Relaxed point defects in Rb3As2Cl9 (P63/mmc)

Each is one defect in a periodic cell, named by the atoms that it adds and removes. Nearby atoms may have rearranged, and its site needn't be the most stable one. Unless it was free, the lattice is the bulk crystal's, which may come from another functional.

S in place of one Cl atom (As12Cl53Rb18S, charge -1), loosely relaxed in r2SCAN:
84
Lattice="10.8289 6.2521 0 0 12.5042 0 0 0 17.8846" pbc="T T T"
Cl 3.612 4.172 1.36
Cl 8.909 7.275 1.497
Cl 1.685 7.39 1.472
Cl 5.525 7.446 1.457
Cl 7.366 10.292 1.469
Cl 1.904 13.43 1.526
Cl 5.338 13.421 1.538
Cl 9.123 13.604 1.486
Cl 10.785 16.549 1.469
Rb 0.211 4.145 1.632
Rb 7.006 4.16 1.627
Rb 3.617 10.373 1.617
As 7.257 8.347 2.736
As 10.809 14.605 2.736
As 3.619 14.356 2.86
Cl 1.777 3.084 4.471
Rb 3.595 6.03 4.471
Cl 0.01 6.202 4.471
Cl 7.12 6.212 4.471
Cl 9.127 9.323 4.471
Cl 1.846 9.429 4.471
Cl 5.446 9.505 4.471
Rb 7.261 12.502 4.471
S 3.609 12.653 4.471
Cl 5.463 15.577 4.471
Cl 8.97 15.667 4.471
Rb 10.823 18.727 4.471
As 3.619 14.356 6.082
As 7.257 8.347 6.206
As 10.809 14.605 6.207
Rb 0.211 4.145 7.31
Rb 7.006 4.16 7.315
Rb 3.617 10.373 7.325
Cl 8.909 7.275 7.445
Cl 1.903 13.43 7.415
Cl 5.338 13.421 7.403
Cl 1.685 7.39 7.47
Cl 5.525 7.445 7.485
Cl 7.366 10.292 7.472
Cl 9.122 13.603 7.455
Cl 10.785 16.549 7.473
Cl 3.612 4.172 7.582
Rb 3.606 2.174 10.334
Cl 0.018 2.254 10.384
Cl 8.929 5.163 10.441
Cl 3.587 8.464 10.429
Cl 1.901 11.411 10.439
Cl 5.307 11.393 10.422
Cl 9.11 11.439 10.448
Cl 7.172 14.751 10.391
Cl 1.676 5.223 10.467
Cl 5.536 5.231 10.467
Rb 7.242 8.363 10.517
Rb 10.793 14.61 10.514
As 7.211 4.194 11.691
As 3.602 10.431 11.688
As 10.823 10.451 11.69
Rb 0.023 0.022 13.413
Cl 1.835 3.13 13.414
Cl 5.361 3.142 13.413
Rb 3.603 6.263 13.413
Cl 7.258 6.301 13.413
Cl 5.448 9.345 13.413
Cl 8.979 9.346 13.413
Cl 1.757 9.36 13.413
Rb 7.178 12.528 13.413
Cl 3.612 12.552 13.413
Cl 10.794 12.557 13.414
Cl 9.049 15.581 13.413
As 7.211 4.194 15.136
As 3.602 10.431 15.139
As 10.823 10.451 15.137
Rb 7.242 8.363 16.309
Rb 10.792 14.61 16.313
Cl 0.018 2.254 16.444
Cl 1.676 5.223 16.36
Cl 5.536 5.231 16.36
Cl 8.929 5.163 16.386
Cl 3.586 8.464 16.398
Cl 1.901 11.41 16.389
Cl 5.307 11.393 16.405
Cl 9.11 11.439 16.38
Cl 7.172 14.751 16.437
Rb 3.606 2.174 16.492

S in place of one Cl atom (As12Cl53Rb18S, charge +1), loosely relaxed in r2SCAN:
84
Lattice="10.8289 6.2521 0 0 12.5042 0 0 0 17.8846" pbc="T T T"
Cl 7.267 10.288 1.434
Rb 3.515 10.385 1.352
Cl 1.714 7.344 1.467
Cl 5.455 7.445 1.532
Cl 0.02 10.298 1.474
Cl 2.015 13.485 1.453
Cl 5.405 13.565 1.485
Cl 9.152 13.609 1.488
Cl 3.63 3.928 1.558
Rb 0.067 4.169 1.587
Rb 7.195 16.639 1.578
Cl 8.791 7.372 1.653
As 0.04 8.338 2.733
As 7.16 8.412 2.754
As 3.702 14.414 2.751
Cl 1.733 2.919 4.471
Rb 3.501 5.971 4.471
Cl 0.077 6.187 4.471
Cl 7.088 6.268 4.471
Cl 1.903 9.341 4.471
Cl 9.024 9.455 4.471
Cl 5.028 10.585 4.471
S 3.839 12.326 4.471
Rb 0.01 12.41 4.471
Rb 7.517 12.75 4.471
Cl 5.481 15.617 4.471
Cl 9.042 15.737 4.471
As 0.04 8.338 6.21
As 7.16 8.411 6.188
As 3.702 14.414 6.191
Cl 8.792 7.371 7.288
Cl 3.63 3.928 7.383
Rb 0.067 4.169 7.355
Cl 5.454 7.445 7.41
Rb 7.195 16.638 7.365
Cl 1.715 7.344 7.475
Cl 0.02 10.298 7.468
Cl 7.267 10.288 7.507
Cl 2.014 13.485 7.489
Cl 5.405 13.564 7.456
Cl 9.152 13.609 7.454
Rb 3.515 10.384 7.59
Cl 1.709 5.128 10.408
Cl 5.502 5.144 10.395
Cl 8.9 5.173 10.388
Cl 3.6 8.439 10.449
Cl 10.799 8.455 10.373
Cl 5.293 11.402 10.421
Cl 9.129 11.42 10.429
Cl 7.221 14.706 10.425
Cl 1.875 11.396 10.465
Rb 3.607 2.086 10.595
Rb 7.197 8.351 10.638
Rb 10.813 14.575 10.592
As 7.21 4.179 11.663
As 3.597 10.417 11.701
As 10.827 10.41 11.664
Cl 1.823 3.075 13.414
Cl 5.392 3.12 13.413
Rb 3.596 6.23 13.413
Cl 0.009 6.263 13.414
Cl 7.195 6.293 13.413
Rb 10.814 6.255 13.413
Cl 1.775 9.347 13.413
Cl 5.448 9.368 13.414
Cl 8.994 9.359 13.414
Cl 3.619 12.535 13.414
Rb 7.233 12.521 13.413
Cl 9.055 15.646 13.413
As 3.597 10.417 15.126
As 7.21 4.179 15.163
As 10.827 10.41 15.163
Rb 3.607 2.086 16.232
Rb 7.197 8.351 16.189
Rb 10.813 14.575 16.235
Cl 1.709 5.128 16.419
Cl 5.502 5.144 16.432
Cl 8.9 5.173 16.44
Cl 3.6 8.439 16.378
Cl 1.874 11.396 16.362
Cl 5.293 11.402 16.406
Cl 9.129 11.42 16.398
Cl 7.221 14.706 16.402
Cl 10.799 8.455 16.454

S in place of one Cl atom (As12Cl53Rb18S, atomic moments summing to 0.8 μB), loosely relaxed in r2SCAN:
84
Lattice="10.8289 6.2521 0 0 12.5042 0 0 0 17.8846" pbc="T T T"
Cl 3.621 3.998 1.47
Cl 8.904 7.295 1.503
Cl 1.697 7.371 1.487
Cl 5.513 7.41 1.478
Cl 7.323 10.288 1.47
Cl 9.134 13.604 1.502
Cl 10.803 16.545 1.474
Rb 0.112 4.163 1.598
Rb 7.107 4.175 1.594
Rb 3.618 10.34 1.551
Cl 1.927 13.495 1.564
Cl 5.308 13.483 1.574
As 7.24 8.344 2.741
As 10.823 14.602 2.742
As 3.617 14.378 2.867
Cl 1.813 3.115 4.471
Cl 0.039 6.196 4.471
Rb 3.599 6.155 4.471
Cl 7.125 6.203 4.471
Cl 9.124 9.332 4.471
Cl 1.854 9.478 4.471
Cl 5.424 9.532 4.471
Rb 7.313 12.468 4.471
S 3.604 12.64 4.471
Cl 5.423 15.609 4.471
Cl 8.958 15.648 4.471
Rb 10.755 18.703 4.471
As 3.617 14.378 6.075
As 7.24 8.344 6.202
As 10.823 14.602 6.2
Rb 0.112 4.163 7.344
Rb 7.107 4.175 7.348
Cl 8.904 7.295 7.439
Rb 3.618 10.34 7.391
Cl 1.926 13.495 7.378
Cl 5.308 13.483 7.368
Cl 9.133 13.603 7.44
Cl 3.621 3.998 7.472
Cl 1.697 7.371 7.455
Cl 5.513 7.409 7.463
Cl 7.323 10.288 7.472
Cl 10.803 16.546 7.468
Cl 0.018 2.243 10.384
Cl 1.699 5.202 10.438
Cl 5.516 5.213 10.44
Cl 8.919 5.16 10.429
Cl 3.589 8.469 10.433
Cl 1.905 11.426 10.422
Cl 5.311 11.406 10.414
Cl 9.124 11.438 10.436
Cl 7.17 14.74 10.39
Rb 3.605 2.145 10.48
Rb 7.235 8.359 10.547
Rb 10.802 14.611 10.548
As 0.004 4.197 11.679
As 7.204 4.191 11.68
As 3.604 10.443 11.682
Rb 0.013 0.02 13.413
Cl 1.838 3.129 13.414
Cl 5.359 3.148 13.413
Rb 3.605 6.276 13.413
Cl 7.242 6.297 13.413
Cl 1.758 9.39 13.413
Cl 5.442 9.366 13.413
Cl 8.998 9.361 13.413
Rb 7.191 12.525 13.413
Cl 3.618 12.563 13.413
Cl 10.819 12.552 13.414
Cl 9.031 15.593 13.413
As 0.004 4.197 15.148
As 7.204 4.191 15.147
As 3.604 10.443 15.145
Rb 3.605 2.145 16.347
Rb 7.235 8.359 16.28
Rb 10.802 14.611 16.279
Cl 0.018 2.243 16.443
Cl 1.699 5.202 16.39
Cl 5.516 5.213 16.387
Cl 8.919 5.159 16.398
Cl 3.588 8.469 16.394
Cl 1.905 11.426 16.405
Cl 5.311 11.405 16.414
Cl 9.124 11.438 16.391
Cl 7.17 14.741 16.438
